Relaxed crystal structures

TiWC (P4/nmm), relaxed in r2SCAN:
{"group": "P4/nmm", "origin": 2, "cell": {"a": 3.17, "c": 7.506}, "sites": [["W", "2c", 0.25, 0.25, 0.088], ["C", "2c", 0.25, 0.25, 0.3597], ["Ti", "2c", 0.25, 0.25, 0.6351]]}

TiTaC (I41md), relaxed in r2SCAN:
{"group": "I4_1md", "cell": {"a": 4.294, "c": 8.948}, "sites": [["C", "4a", 0, 0, 0], ["Ti", "4a", 0, 0, 0.233], ["Ta", "4a", 0, 0, 0.7617]]}

TiTaC (F-43m), relaxed in r2SCAN:
{"group": "F-43m", "cell": {"a": 8.659}, "sites": [["C", "16e", 0.8749, 0.8749, 0.8749], ["Ti", "16e", 0.1204, 0.1204, 0.1204], ["Ta", "16e", 0.6256, 0.6256, 0.6256]]}

TiTaC (P21/m), relaxed in r2SCAN:
{"group": "P2_1/m", "cell": {"a": 4.92, "b": 3.069, "c": 5.355, "beta": 88.49}, "sites": [["Ti", "2e", 0.2393, 0.25, 0.4092], ["Ta", "2e", 0.744, 0.25, 0.0853], ["C", "2e", 1.0015, 0.25, 0.7511]]}

TiTaC (P-1), relaxed in r2SCAN:
{"group": "P-1", "cell": {"a": 4.925, "b": 3.067, "c": 5.361, "alpha": 91.08, "beta": 87.85, "gamma": 86.57}, "sites": [["Ti", "2i", 0.2398, 0.2237, 0.4071], ["Ta", "2i", 0.7454, 0.2728, 0.0887], ["C", "2i", 0.0012, 0.2506, 0.7508]]}

TiTaC (P-1), relaxed in PBEsol:
{"group": "P-1", "cell": {"a": 4.903, "b": 3.046, "c": 5.329, "alpha": 91.32, "beta": 87.46, "gamma": 85.74}, "sites": [["Ti", "2i", 0.2396, 0.2186, 0.4059], ["Ta", "2i", 0.746, 0.2776, 0.0907], ["C", "2i", 0.0009, 0.2506, 0.75]]}

TiTaN (P21/m), relaxed in r2SCAN:
{"group": "P2_1/m", "cell": {"a": 4.831, "b": 3.026, "c": 5.261, "beta": 90.19}, "sites": [["Ti", "2e", 0.2469, 0.25, 0.0819], ["Ta", "2e", 0.7412, 0.25, 0.4165], ["N", "2e", 0.9964, 0.25, 0.755]]}

Ti12Ta12CuC12 (Pm), no spin, relaxed in r2SCAN:
{"group": "Pm", "cell": {"a": 4.967, "b": 9.332, "c": 10.765, "beta": 91.05}, "sites": [["Ti", "1a", 0, 0, 0], ["Ti", "1a", 0.0402, 0, 0.49], ["Ti", "1b", 0.4458, 0.5, 0.5824], ["Ti", "1b", 0.4575, 0.5, 0.081], ["Ti", "2c", 0.4476, 0.197, 0.5803], ["Ti", "2c", 0.4711, 0.1688, 0.0855], ["Ti", "2c", 0.9766, 0.335, 0.4907], ["Ti", "2c", 0.9825, 0.3298, 0.9965], ["Ta", "1a", 0.4873, 0, 0.8399], ["Ta", "1a", 0.4965, 0, 0.3311], ["Ta", "1b", 0.9542, 0.5, 0.7494], ["Ta", "1b", 0.9731, 0.5, 0.2457], ["Ta", "2c", 0.4728, 0.3377, 0.8337], ["Ta", "2c", 0.4822, 0.3364, 0.3289], ["Ta", "2c", 0.9803, 0.167, 0.2476], ["Ta", "2c", 0.9881, 0.1675, 0.7525], ["Cu", "1a", 0.6913, 0, 0.6214], ["C", "1a", 0.2377, 0, 0.167], ["C", "1a", 0.254, 0, 0.6666], ["C", "1b", 0.216, 0.5, 0.9152], ["C", "1b", 0.2203, 0.5, 0.4115], ["C", "2c", 0.2058, 0.3396, 0.6679], ["C", "2c", 0.2244, 0.334, 0.164], ["C", "2c", 0.2337, 0.1668, 0.9176], ["C", "2c", 0.2386, 0.1708, 0.4107]]}
